Relaxed structures from a DFT study of the antiphase boundary on (0 1 1) with displacement vector 1/2[1 0 0] in fluorite CoSi2

They can include metastable forms and reference structures, such as a clean host or a free molecule. Learned potentials proposed many of the starting structures, and made any amorphous part.

The faulted cell (22 Co and 44 Si atoms), relaxed in r2SCAN:
66
Lattice="3.7587 0 -0.0005 0 5.3155 0.0006 -0.0053 0.0048 41.3862" pbc="T T T"
Co 0 0 0
Si 1.874 1.332 0
Si 1.879 3.988 0
Si 0 1.33 1.88
Co 1.879 2.658 1.877
Si 0 3.986 1.881
Co -0.001 0.001 3.761
Si 1.879 1.333 3.76
Si 1.879 3.984 3.759
Si 3.757 1.327 5.63
Co 1.878 2.659 5.65
Si 3.757 3.991 5.631
Co 3.756 0.001 7.54
Si 1.877 1.356 7.511
Si 1.877 3.962 7.511
Si 3.756 1.283 9.353
Si 3.756 4.036 9.353
Co 1.877 2.659 9.482
Co 3.756 2.659 11.211
Si 1.877 1.283 11.34
Si 1.877 4.036 11.34
Co 1.877 0.002 13.152
Si 3.756 1.356 13.182
Si 3.756 3.963 13.182
Co 3.756 2.66 15.043
Si 1.876 1.328 15.062
Si 1.876 3.992 15.063
Co 1.876 0.003 16.931
Si 3.755 1.335 16.934
Si 3.755 3.987 16.932
Si 1.875 1.334 18.813
Co 3.754 2.662 18.815
Si 1.875 3.99 18.813
Co 1.874 0.005 20.693
Si 3.753 1.332 20.693
Si 3.753 3.993 20.692
Si 1.873 1.335 22.573
Co 3.753 2.663 22.57
Si 1.873 3.991 22.574
Co 1.872 0.006 24.455
Si 3.752 1.338 24.453
Si 3.752 3.99 24.452
Si 1.872 1.333 26.323
Co 3.751 2.665 26.343
Si 1.872 3.997 26.324
Co 1.871 0.008 28.234
Si 3.751 1.362 28.204
Si 3.75 3.969 28.203
Si 1.871 1.289 30.047
Si 1.871 4.042 30.047
Co 3.75 2.666 30.175
Co 1.871 2.666 31.904
Si 3.75 1.29 32.033
Si 3.75 4.042 32.033
Co 3.75 0.008 33.845
Si 1.871 1.363 33.876
Si 1.871 3.969 33.875
Co 1.87 2.666 35.737
Si 3.75 1.334 35.755
Si 3.75 3.998 35.756
Co 3.749 0.009 37.624
Si 1.87 1.341 37.627
Si 1.869 3.992 37.626
Si 3.748 1.339 39.505
Co 1.869 2.667 39.509
Si 3.748 3.995 39.506
